Relaxed crystal structures

V5Sb4 (I4/m), no spin, relaxed in r2SCAN:
{"group": "I4/m", "cell": {"a": 9.827, "c": 3.464}, "sites": [["V", "2a", 0, 0, 0], ["V", "8h", 0.3185, 0.3879, 0], ["Sb", "8h", 0.0644, 0.2878, 0]]}

V5Sb4 (I4/m), relaxed in PBEsol:
{"group": "I4/m", "cell": {"a": 9.746, "c": 3.386}, "sites": [["V", "2a", 0, 0, 0], ["V", "8h", 0.3177, 0.3836, 0], ["Sb", "8h", 0.0612, 0.2914, 0]]}

Sc2VTe4 (Cm), relaxed in r2SCAN:
{"group": "Cm", "cell": {"a": 15.052, "b": 4.086, "c": 7.159, "beta": 117.31}, "sites": [["Sc", "2a", 0, 0, 0], ["Sc", "2a", 0.2607, 0, 0.2862], ["V", "2a", 0.5134, 0, 0.5717], ["Te", "2a", 0.1382, 0, 0.8328], ["Te", "2a", 0.3734, 0, 0.7372], ["Te", "2a", 0.6251, 0, 0.3245], ["Te", "2a", 0.8952, 0, 0.2702]]}

Sc2VTe4 (C2/m), relaxed in r2SCAN:
{"group": "C2/m", "cell": {"a": 14.939, "b": 4.096, "c": 7.201, "beta": 118.13}, "sites": [["V", "2a", 0, 0, 0], ["Sc", "4i", 0.2568, 0, 0.2751], ["Te", "4i", 0.1153, 0, 0.4442], ["Te", "4i", 0.3739, 0, 0.0348]]}

V12FeGe3 (Pmmm), relaxed in r2SCAN:
{"group": "Pmmm", "cell": {"a": 4.707, "b": 4.708, "c": 9.436}, "sites": [["V", "2m", 0, 0.2555, 0], ["V", "2n", 0, 0.2462, 0.5], ["V", "2s", 0.5, 0, 0.1165], ["V", "2s", 0.5, 0, 0.3699], ["V", "4x", 0.2551, 0.5, 0.2454], ["Fe", "1f", 0.5, 0.5, 0], ["Ge", "1h", 0.5, 0.5, 0.5], ["Ge", "2q", 0, 0, 0.2503]]}

V4As3 (C2/m), relaxed in r2SCAN:
{"group": "C2/m", "cell": {"a": 13.839, "b": 3.375, "c": 9.47, "beta": 100.52}, "sites": [["V", "2a", 0, 0, 0], ["V", "2c", 0, 0, 0.5], ["V", "4i", 0.2217, 0, 0.1614], ["V", "4i", 0.3457, 0, 0.5575], ["V", "4i", 0.4374, 0, 0.2814], ["As", "4i", 0.0686, 0, 0.2652], ["As", "4i", 0.1834, 0, 0.6527], ["As", "4i", 0.3643, 0, 0.0187]]}

V4As3 (C2/m), relaxed in PBEsol:
{"group": "C2/m", "cell": {"a": 13.746, "b": 3.311, "c": 8.967, "beta": 100.55}, "sites": [["V", "2a", 0, 0, 0], ["V", "2c", 0, 0, 0.5], ["V", "4i", 0.2267, 0, 0.1887], ["V", "4i", 0.336, 0, 0.5521], ["V", "4i", 0.4414, 0, 0.2709], ["As", "4i", 0.0716, 0, 0.2671], ["As", "4i", 0.1744, 0, 0.6547], ["As", "4i", 0.3572, 0, 0.0072]]}
